Relaxed structures: P63/mmc K3Sb(0001) on F-43m CdS(110)

4 cells of K3Sb(0001) on 5 of CdS(110), with [11-20] along [001]; the film is strained by −0.8% and −2.8% in the plane and +0.7% along its normal. The learned potential PET-MAD placed the film on the substrate, for up to three pairs of terminations. DFT then relaxed up to 6 Å on each side of the interface, with the rest of the substrate held and the rest of the film rigid, and the same atoms of each slab alone.

The interface (55 Cd, 60 K, 55 S and 20 Sb atoms), relaxed in r2SCAN+rVV10:
190
Lattice="0 5.862 0 -20.7254 0 0 0 0 61.44" pbc="T T F"
S -18.645 1.59 6.795
S -14.5 1.59 6.795
S -10.355 1.59 6.795
S -6.21 1.59 6.795
S -2.065 1.59 6.795
Cd -20.719 0.443 7.443
Cd -16.574 0.443 7.443
Cd -12.428 0.443 7.443
Cd -8.283 0.443 7.443
Cd -4.138 0.443 7.443
Cd -18.648 2.965 8.892
Cd -14.503 2.965 8.892
Cd -10.358 2.965 8.892
Cd -6.213 2.965 8.892
Cd -2.067 2.965 8.892
S -20.72 4.418 9.061
S -16.575 4.418 9.061
S -12.43 4.418 9.061
S -8.285 4.418 9.061
S -4.14 4.418 9.061
S -18.649 1.511 11.032
S -14.504 1.511 11.032
S -10.359 1.511 11.032
S -6.214 1.511 11.032
S -2.069 1.511 11.032
Cd -20.722 0.048 11.126
Cd -16.577 0.048 11.126
Cd -12.432 0.048 11.126
Cd -8.287 0.048 11.126
Cd -4.142 0.048 11.126
Cd -18.653 2.931 13.137
Cd -14.508 2.931 13.137
Cd -10.363 2.931 13.137
Cd -6.218 2.931 13.137
Cd -2.072 2.931 13.137
S -16.58 4.396 13.137
S -12.435 4.396 13.137
S -8.29 4.396 13.137
S -4.145 4.396 13.137
S 0 4.396 13.137
Cd -16.58 0 15.209
Cd -12.435 0 15.209
Cd -8.29 0 15.209
Cd -4.145 0 15.209
Cd 0 0 15.209
S -18.653 1.466 15.209
S -14.508 1.466 15.209
S -10.363 1.466 15.209
S -6.218 1.466 15.209
S -2.072 1.466 15.209
Cd -18.653 2.931 17.282
Cd -14.508 2.931 17.282
Cd -10.363 2.931 17.282
Cd -6.218 2.931 17.282
Cd -2.072 2.931 17.282
S -16.58 4.396 17.282
S -12.435 4.396 17.282
S -8.29 4.396 17.282
S -4.145 4.396 17.282
S 0 4.396 17.282
Cd -16.58 0 19.354
Cd -12.435 0 19.354
Cd -8.29 0 19.354
Cd -4.145 0 19.354
Cd 0 0 19.354
S -18.653 1.466 19.354
S -14.508 1.466 19.354
S -10.363 1.466 19.354
S -6.218 1.466 19.354
S -2.072 1.466 19.354
Cd -18.653 2.931 21.427
Cd -14.508 2.931 21.427
Cd -10.363 2.931 21.427
Cd -6.218 2.931 21.427
Cd -2.072 2.931 21.427
S -16.58 4.396 21.427
S -12.435 4.396 21.427
S -8.29 4.396 21.427
S -4.145 4.396 21.427
S 0 4.396 21.427
Cd -16.561 0.11 23.339
Cd -0.094 0.004 23.425
Cd -8.289 0.056 23.409
Cd -12.385 0.005 23.517
S -18.697 1.45 23.475
S -14.465 1.527 23.54
S -10.361 1.533 23.534
S -6.182 1.472 23.518
S -2.136 1.47 23.497
Cd -4.164 5.754 23.6
Cd -18.613 3.061 25.409
Cd -14.278 3.2 25.442
S -8.264 4.301 25.427
S -0.063 4.303 25.488
S -16.524 4.514 25.456
Cd -2.317 2.88 25.596
Cd -10.543 2.998 25.626
Cd -5.981 2.986 25.559
S -12.377 4.743 25.827
S -4.103 4.6 25.871
Cd -16.297 0.819 26.644
Cd -20.584 0.591 26.676
Cd -8.217 0.554 26.733
S -10.378 1.398 27.602
S -1.927 1.434 27.641
S -18.517 1.583 27.566
S -6.174 1.563 27.672
S -14.556 2.12 27.702
Cd -12.929 0.15 28.236
K -8.257 3.599 28.491
Cd -4.123 0.28 28.579
K -17.63 4.387 28.609
K -1.333 4.032 29.009
K -11.957 3.058 29.583
K -20.581 0.785 30.54
K -5.341 2.998 30.644
K -10.006 0.341 30.733
K -15.537 2.818 30.739
Sb -13.529 5.796 31
Sb -3.455 0.047 31.249
Sb -19.072 3.593 31.526
Sb -8.691 3.248 31.694
K -6.871 0.237 32.88
K -17.383 0.385 32.88
K -1.661 3.243 32.896
K -11.897 3.176 33.1
K -13.775 0.271 34.902
K -3.413 0.271 34.902
K -18.957 3.202 34.902
K -8.594 3.202 34.902
K -20.684 0.271 36.699
Sb -17.239 0.272 36.701
K -10.321 0.271 36.699
Sb -6.877 0.272 36.701
K -15.503 3.202 36.699
Sb -12.058 3.203 36.701
K -5.14 3.202 36.699
Sb -1.695 3.203 36.701
K -13.776 0.271 38.497
K -3.413 0.271 38.497
K -18.957 3.202 38.497
K -8.594 3.202 38.497
K -17.227 0.27 40.288
K -6.864 0.27 40.288
K -12.046 3.201 40.288
K -1.683 3.201 40.288
K -20.682 0.27 42.085
Sb -13.762 0.269 42.085
K -10.319 0.27 42.085
Sb -3.4 0.269 42.085
Sb -18.944 3.2 42.085
K -15.5 3.201 42.085
Sb -8.581 3.2 42.085
K -5.138 3.201 42.085
K -17.227 0.27 43.883
K -6.864 0.27 43.883
K -12.046 3.201 43.883
K -1.683 3.201 43.883
K -13.775 0.271 45.674
K -3.413 0.271 45.674
K -18.957 3.202 45.674
K -8.594 3.202 45.674
K -20.684 0.271 47.471
Sb -17.239 0.272 47.472
K -10.321 0.271 47.471
Sb -6.877 0.272 47.472
K -15.503 3.202 47.471
Sb -12.058 3.203 47.472
K -5.14 3.202 47.471
Sb -1.695 3.203 47.472
K -13.776 0.271 49.269
K -3.413 0.271 49.269
K -18.957 3.202 49.269
K -8.594 3.202 49.269
K -17.235 0.265 51.061
K -6.872 0.265 51.061
K -12.053 3.196 51.061
K -1.69 3.196 51.061
K -20.675 0.266 52.853
Sb -13.748 0.272 52.895
K -10.313 0.266 52.853
Sb -3.385 0.272 52.895
Sb -18.929 3.203 52.895
K -15.494 3.197 52.853
Sb -8.566 3.203 52.895
K -5.131 3.197 52.853
K -17.226 0.269 54.655
K -6.863 0.269 54.655
K -12.044 3.2 54.655
K -1.682 3.2 54.655

The strained slab of P63/mmc K3Sb(0001) alone (60 K and 20 Sb atoms), relaxed in r2SCAN+rVV10:
80
Lattice="0 5.862 0 -20.7254 0 0 0 0 38.4" pbc="T T F"
K -12.611 3.21 6.603
K -2.133 3.208 6.632
K -16.998 0.288 6.69
K -6.613 0.263 6.691
K -10.287 0.291 8.007
K -20.647 0.281 8.064
Sb -13.755 0.275 8.432
Sb -3.376 0.272 8.439
Sb -18.878 3.211 8.456
Sb -8.513 3.217 8.46
K -15.48 3.201 9.09
K -5.11 3.198 9.064
K -7.102 0.276 10.246
K -11.822 3.226 10.196
K -1.473 3.227 10.216
K -17.448 0.272 10.252
K -13.765 0.283 12.044
K -3.402 0.283 12.044
K -18.946 3.214 12.044
K -8.583 3.214 12.044
K -20.673 0.284 13.841
Sb -17.229 0.285 13.842
K -10.311 0.284 13.841
Sb -6.866 0.285 13.842
K -15.492 3.215 13.841
Sb -12.047 3.216 13.842
K -5.129 3.215 13.841
Sb -1.685 3.216 13.842
K -13.765 0.284 15.639
K -3.402 0.284 15.639
K -18.946 3.215 15.639
K -8.584 3.215 15.639
K -17.216 0.283 17.43
K -6.854 0.283 17.43
K -12.035 3.214 17.43
K -1.672 3.214 17.43
K -20.671 0.283 19.227
Sb -13.752 0.282 19.227
K -10.308 0.283 19.227
Sb -3.389 0.282 19.227
Sb -18.933 3.213 19.227
K -15.489 3.214 19.227
Sb -8.57 3.213 19.227
K -5.127 3.214 19.227
K -17.216 0.283 21.026
K -6.854 0.283 21.026
K -12.035 3.214 21.026
K -1.672 3.214 21.026
K -13.765 0.283 22.816
K -3.402 0.283 22.816
K -18.946 3.214 22.816
K -8.583 3.214 22.816
K -20.673 0.284 24.613
Sb -17.229 0.285 24.614
K -10.311 0.284 24.613
Sb -6.866 0.285 24.614
K -15.492 3.215 24.613
Sb -12.047 3.216 24.614
K -5.129 3.215 24.613
Sb -1.685 3.216 24.614
K -13.765 0.284 26.411
K -3.402 0.284 26.411
K -18.946 3.215 26.411
K -8.584 3.215 26.411
K -17.224 0.278 28.203
K -6.861 0.278 28.203
K -12.043 3.209 28.203
K -1.68 3.209 28.203
K -20.665 0.279 29.995
Sb -13.737 0.285 30.037
K -10.302 0.279 29.995
Sb -3.374 0.285 30.037
Sb -18.918 3.216 30.037
K -15.483 3.21 29.995
Sb -8.556 3.216 30.037
K -5.12 3.21 29.995
K -17.215 0.282 31.797
K -6.852 0.282 31.797
K -12.034 3.213 31.797
K -1.671 3.213 31.797
